Relaxed surfaces of SnLi2O6H6 (P-31m)

Miller indices refer to the conventional cell with roughly a = 5.4 Å, c = 4.7 Å. A slab's termination, or an adsorbate's site, needn't be the most stable one. Unless it was free, the lattice is the bulk crystal's, which may come from another functional.

A (21-31) slab (42 H, 14 Li, 42 O and 7 Sn atoms), relaxed in r2SCAN with the first 47 atoms held:
105
Lattice="7.2262 0 0 3.2358 10.1108 0 0 0 27.9498" pbc="T T F"
H 8.488 7.19 11.408
H 1.025 0.912 11.5
O 6.945 4.199 11.534
Li 5.328 7.946 11.734
O 7.635 1.555 11.864
H 6.305 4.833 11.872
O 4.919 1.952 12.076
H 9.394 8.637 12.181
Sn 3.236 5.624 12.295
H 4.303 2.612 12.408
O 8.778 9.297 12.513
H 7.392 6.416 12.717
O 6.063 9.694 12.725
Li 1.143 3.303 12.855
H 2.211 0.226 13.089
O 6.752 7.05 13.055
H 5.21 4.059 13.181
O 3.904 7.346 13.214
Li 6.277 0.982 13.415
O 4.594 4.702 13.545
H 3.264 7.98 13.552
O 1.878 5.099 13.756
H 3.117 1.673 13.862
Sn 7.421 8.772 13.975
H 8.488 5.759 14.088
O 2.501 2.334 14.193
O 7.012 2.73 14.405
H 4.351 9.563 14.398
Li 5.328 6.45 14.535
O 0.475 0.086 14.736
H 6.396 3.373 14.769
O 4.853 0.383 14.894
H 9.394 7.206 14.861
Li 3.236 4.129 15.095
H 4.213 1.016 15.233
O 8.778 7.849 15.225
O 6.063 8.246 15.437
H 7.302 4.82 15.542
Sn 1.143 1.808 15.655
H 5.447 8.906 15.769
O 6.686 5.481 15.874
H 5.3 2.599 16.078
O 3.97 5.877 16.086
Li 9.513 9.597 16.215
O 4.66 3.233 16.416
H 3.354 6.52 16.45
H 3.117 0.242 16.541
H 0.873 0.629 7.048
H 4.398 7.798 7.229
H 7.185 9.433 7.227
O 3.388 0.025 7.563
O 0.595 0.535 7.963
O 4.634 7.714 8.155
H 7.859 2.402 8.617
Li 4.144 1.439 8.778
H 5.197 3.859 8.792
H 6.329 0.553 8.927
Sn 5.237 9.521 8.964
O 7.69 3.103 9.266
O 4.766 3.353 9.489
O 5.721 0.728 9.673
Li 3.482 7.271 9.749
H 7.017 7.818 9.717
O 2.723 1.057 9.986
H 2.117 1.799 10.105
O 6.583 8.54 10.177
Li 8.371 4.595 10.338
H 4.878 5.344 10.343
O 3.886 9.009 10.448
H 3.102 9.581 10.47
Sn 6.286 2.457 10.627
H 3.318 3.606 10.714
O 4.598 6.123 10.841
O 9.087 6.551 10.992
Li 4.131 0.137 11.237
O 2.647 3.915 11.347
O 1.732 3.517 16.603
Li 7.475 7.296 16.713
O 2.519 0.882 16.958
O 7.007 1.309 17.109
H 8.288 3.827 17.236
Sn 5.32 4.975 17.323
H 4.513 7.962 17.48
O 3.729 8.534 17.502
H 6.728 2.089 17.607
Li 3.234 2.837 17.612
H 2.262 5.634 17.845
O 8.258 9.003 17.773
O 8.882 6.375 17.964
Li 0.897 0.161 18.201
H 7.824 9.725 18.233
O 5.885 6.704 18.277
O 6.84 4.079 18.461
O 3.915 4.329 18.684
H 5.276 6.879 19.023
Sn 9.604 8.022 18.986
H 6.408 3.573 19.158
Li 7.462 5.994 19.171
H 3.746 5.031 19.333
O 10.207 9.829 19.794
O 3.784 6.897 19.987
O 8.217 7.407 20.387
H 7.656 8.11 20.723
H 3.217 9.745 20.721
H 3.507 6.803 20.902

A (20-21) slab (30 H, 10 Li, 30 O and 5 Sn atoms), relaxed in r2SCAN with the first 33 atoms held:
75
Lattice="5.4991 0 0 2.7495 10.5162 0 0 0 27.3045" pbc="T T F"
H 3.627 9.275 11.386
Sn 2.75 6.203 11.529
H 1.873 3.131 11.672
O 3.637 10.141 11.805
H 3.627 3.72 11.972
O 4.524 7.141 12.006
Li 2.75 0.585 12.237
O 3.637 4.569 12.423
H 4.503 7.998 12.441
H 6.495 8.587 12.74
O 4.612 1.501 12.758
Li 5.499 5.484 12.945
H 4.622 2.35 13.21
O 6.474 9.445 13.176
O 1.862 6.445 13.376
H 0.877 2.939 13.509
Sn 2.75 10.383 13.652
H 7.372 7.31 13.795
O 6.387 3.804 13.928
O 1.775 0.804 14.129
H 3.627 7.899 14.095
Li 2.75 4.765 14.36
O 3.637 8.749 14.546
H 1.754 1.662 14.564
H 3.745 2.251 14.863
O 4.612 5.68 14.881
Li 5.499 9.664 15.068
O 3.724 3.108 15.299
H 4.622 6.53 15.333
O 4.612 0.108 15.499
H 6.376 7.118 15.632
Sn 5.499 4.046 15.775
H 4.622 0.974 15.918
H 3.287 1.33 6.99
O 3.707 1.888 7.646
H 2.062 3.975 7.986
Li 5.424 2.412 8.354
O 1.552 3.574 8.695
O 1.041 0.952 8.891
H 3.309 6.088 9.024
H 1.052 0.032 9.159
Sn 2.708 2.017 9.449
H 6.546 10.214 9.627
O 3.843 5.858 9.788
H 4.354 3.975 9.946
O 4.425 3.005 9.955
H 6.676 4.6 10.228
O 3.657 0.386 10.282
Li 5.532 6.726 10.423
O 7.242 7.775 10.604
H 7.283 8.673 10.95
Li 5.459 1.435 10.951
O 6.562 5.2 10.99
O 1.851 2.233 11.315
O 6.398 8.016 15.99
O 1.687 5.049 16.315
H 0.965 1.576 16.355
Li 2.79 8.814 16.353
O 1.007 2.474 16.7
Li 2.716 3.523 16.881
O 4.592 9.863 17.022
H 1.572 5.649 17.076
O 3.823 7.244 17.349
H 3.895 6.274 17.359
O 4.406 4.391 17.517
H 1.703 0.035 17.677
Sn 5.54 8.232 17.855
H 7.197 10.217 18.145
H 4.94 4.161 18.281
O 7.207 9.297 18.414
O 6.696 6.676 18.61
Li 2.824 7.837 18.95
H 6.187 6.274 19.319
O 4.542 8.361 19.659
H 4.962 8.919 20.315

A (10-11) slab (24 H, 8 Li, 24 O and 4 Sn atoms), relaxed in r2SCAN with the first 30 atoms held:
60
Lattice="5.4991 0 0 2.7495 6.6826 0 0 0 29.3041" pbc="T T F"
H 0.996 1.771 11.546
O 4.612 6.22 11.469
Li 5.499 4.315 11.868
H 1.873 0.225 12.141
O 6.474 2.446 12.232
H 3.627 0.689 12.612
O 7.361 5.017 12.653
Sn 2.75 3.184 12.982
O 3.637 1.35 13.31
H 7.372 5.679 13.351
O 4.524 3.922 13.731
H 3.627 6.142 13.822
Li 5.499 2.052 14.095
H 4.503 4.596 14.417
O 0.887 0.147 14.494
O 1.862 2.826 14.81
H 6.495 5.06 14.887
Li 2.75 0.921 15.209
H 1.873 3.514 15.482
O 6.474 5.734 15.573
O 4.612 1.623 15.994
H 3.627 3.977 15.953
Sn 2.75 6.472 16.323
H 4.622 2.285 16.692
O 3.637 4.639 16.651
O 1.775 0.528 17.072
H 6.376 2.748 17.163
Li 5.499 5.341 17.436
H 1.754 1.203 17.758
O 6.387 3.436 17.835
H 3.261 0.569 7.224
O 3.767 0.031 7.837
H 3.843 5.041 8.247
Li 5.452 0.631 8.737
O 3.753 5.675 8.96
O 1.639 1.57 9.175
H 6.579 4.326 9.159
Sn 5.496 6.57 9.622
H 1.777 2.314 9.769
O 6.485 4.794 9.994
O 4.434 0.734 10.436
H 3.294 3.73 10.432
H 4.292 1.66 10.731
Li 2.648 5.776 10.961
O 3.734 3.29 11.167
O 7.264 6.366 18.137
Li 2.851 3.881 18.343
H 3.956 1.313 18.574
O 3.815 2.24 18.868
H 7.704 5.927 18.873
O 4.513 4.862 19.31
H 0.972 0.659 19.535
Sn 5.502 3.086 19.682
O 1.111 1.403 20.129
H 4.419 5.33 20.145
O 1.746 3.981 20.344
Li 2.796 2.342 20.567
H 7.155 4.615 21.057
O 4.481 2.943 21.467
H 4.988 2.405 22.08

A (0001) slab (18 H, 6 Li, 18 O and 3 Sn atoms), relaxed in r2SCAN with the first 15 atoms held:
45
Lattice="5.4991 0 0 -2.7495 4.7623 0 0 0 27.6836" pbc="T T F"
H 3.745 0 11.828
H 0.877 1.519 11.828
H -1.873 3.243 11.828
O 3.724 0 12.79
O 0.887 1.537 12.79
O -1.862 3.225 12.79
Sn 0 0 13.842
Li 2.75 1.587 13.842
Li 0 3.175 13.842
O 1.775 0 14.894
O -0.887 1.537 14.894
O 1.862 3.225 14.894
H 1.754 0 15.856
H -0.877 1.519 15.856
H 1.873 3.243 15.856
H 3.853 0 7.153
H 0.823 1.425 7.153
H -1.927 3.337 7.153
O 3.739 0 8.104
O 0.88 1.524 8.104
O -1.869 3.238 8.104
Li 2.75 1.587 9.125
Li 0 3.175 9.125
Sn 0 0 9.18
O 1.783 0 10.212
O -0.892 1.544 10.212
O 1.858 3.218 10.212
H 1.775 0 11.174
H -0.888 1.537 11.174
H 1.862 3.225 11.174
H 3.724 0 16.51
H 0.888 1.537 16.51
H -1.862 3.225 16.51
O 3.716 0 17.472
O 0.892 1.544 17.472
O -1.858 3.218 17.472
Sn 0 0 18.504
Li 2.75 1.587 18.559
Li 0 3.175 18.559
O 1.76 0 19.58
O -0.88 1.524 19.58
O 1.869 3.238 19.58
H 1.646 0 20.53
H -0.823 1.425 20.53
H 1.927 3.337 20.53
